Relaxed crystal structures

BaZn (Pm-3m), relaxed in r2SCAN+rVV10:
{"group": "Pm-3m", "cell": {"a": 4.043}, "sites": [["Ba", "1a", 0, 0, 0], ["Zn", "1b", 0.5, 0.5, 0.5]]}

BaZn2 (P6/mmm), relaxed in r2SCAN+rVV10:
{"group": "P6/mmm", "cell": {"a": 4.606, "c": 4.503}, "sites": [["Ba", "1a", 0, 0, 0], ["Zn", "2d", "1/3", "2/3", 0.5]]}

BaAgGa (P-6m2), relaxed in r2SCAN+rVV10:
{"group": "P-6m2", "cell": {"a": 4.7, "c": 4.46}, "sites": [["Ba", "1a", 0, 0, 0], ["Ag", "1d", "1/3", "2/3", 0.5], ["Ga", "1f", "2/3", "1/3", 0.5]]}

BaZn2 (Fd-3m), relaxed in r2SCAN+rVV10:
{"group": "Fd-3m", "origin": 2, "cell": {"a": 8.378}, "sites": [["Ba", "8b", 0.375, 0.375, 0.375], ["Zn", "16c", 0, 0, 0]]}

BaMg2 (Fd-3m), relaxed in r2SCAN+rVV10:
{"group": "Fd-3m", "origin": 2, "cell": {"a": 9.328}, "sites": [["Ba", "8b", 0.375, 0.375, 0.375], ["Mg", "16c", 0, 0, 0]]}

BaCd2 (Fd-3m), relaxed in r2SCAN+rVV10:
{"group": "Fd-3m", "origin": 2, "cell": {"a": 8.926}, "sites": [["Ba", "8b", 0.375, 0.375, 0.375], ["Cd", "16c", 0, 0, 0]]}

Ba2Mg3Cd (R-3m), relaxed in r2SCAN+rVV10:
{"group": "R-3m", "cell": {"a": 6.485, "c": 15.99}, "sites": [["Ba", "6c", 0, 0, 0.3735], ["Mg", "9d", 0.5, 0, 0.5], ["Cd", "3a", 0, 0, 0]]}

Ba2Mg3Zn (R-3m), relaxed in r2SCAN+rVV10:
{"group": "R-3m", "cell": {"a": 6.382, "c": 15.888}, "sites": [["Ba", "6c", 0, 0, 0.3725], ["Mg", "9d", 0.5, 0, 0.5], ["Zn", "3a", 0, 0, 0]]}

Ba2MgCd3 (R-3m), relaxed in r2SCAN+rVV10:
{"group": "R-3m", "cell": {"a": 6.446, "c": 15.149}, "sites": [["Ba", "6c", 0, 0, 0.3767], ["Cd", "9d", 0.5, 0, 0.5], ["Mg", "3a", 0, 0, 0]]}
